Relaxed point defects in Ni4Sn3Sb9 (Cm)

Each is one defect in a periodic cell, named by the atoms that it adds and removes. Nearby atoms may have rearranged, and its site needn't be the most stable one. Unless it was free, the lattice is the bulk crystal's, which may come from another functional.

One Ni vacancy (Ni15Sb36Sn12), relaxed in r2SCAN:
63
Lattice="-0.0197 0 -12.8672 -6.4277 -9.2328 6.4296 -0.0393 18.4656 -25.7345" pbc="T T T"
Sb -4.268 12.334 -33.168
Sb -2.215 12.34 -31.102
Sb -5.426 10.707 -29.986
Ni -3.269 11.537 -28.923
Sb -1.119 12.384 -27.881
Sb -1.124 15.313 -27.865
Sb -4.278 7.728 -26.732
Sb -4.304 10.729 -26.747
Ni -6.474 6.893 -25.741
Ni -0.043 11.515 -25.731
Ni -0.04 16.192 -25.735
Sb -2.241 7.718 -24.673
Sb -2.248 10.753 -24.685
Sn -0.046 13.845 -24.622
Sb -5.414 6.039 -23.568
Sn -2.107 13.85 -22.575
Ni -3.268 6.91 -22.489
Sn -4.409 9.231 -22.488
Ni -3.255 11.542 -22.492
Sb -1.118 10.683 -21.454
Sb -1.117 7.738 -21.446
Sb -6.458 9.237 -20.468
Sb -4.268 3.131 -20.363
Sb -4.27 6.139 -20.286
Ni -0.041 11.569 -19.327
Sb -2.248 3.106 -18.266
Sb -2.216 6.137 -18.24
Sn -0.083 9.247 -18.193
Sb -5.395 1.472 -17.137
Sb -5.394 7.761 -17.131
Ni -3.247 2.306 -16.06
Ni -3.241 6.934 -16.052
Sn -2.096 9.239 -16.132
Sn -4.388 4.618 -16.044
Sb -1.107 3.152 -14.996
Sb -1.106 6.079 -14.992
Sb -6.427 4.617 -14.041
Sb -4.256 -1.504 -13.871
Sb -4.228 1.501 -13.855
Ni -6.451 -2.331 -12.87
Ni -0.019 6.948 -12.865
Sb -2.209 -1.511 -11.821
Sb -2.208 1.523 -11.758
Sn -0.087 4.6 -11.733
Sb -5.38 -3.104 -10.679
Sb -5.347 3.073 -10.694
Ni -3.22 -2.3 -9.617
Sn -4.343 0.054 -9.642
Sn -2.126 4.556 -9.637
Sb -1.082 -1.418 -8.558
Sb -1.154 1.524 -8.574
Sb -6.395 0.002 -7.604
Sb -4.24 -3.122 -7.436
Ni -6.44 -6.959 -6.452
Sb -2.201 -3.103 -5.38
Sn -0.052 -0.001 -5.308
Sb -5.374 -1.474 -4.266
Sn -2.09 0 -3.281
Sn -4.378 -4.622 -3.178
Ni -3.23 -2.311 -3.192
Sb -6.386 -4.619 -1.14
Ni -6.423 -6.895 0.011
Sb -5.362 -6.079 2.188
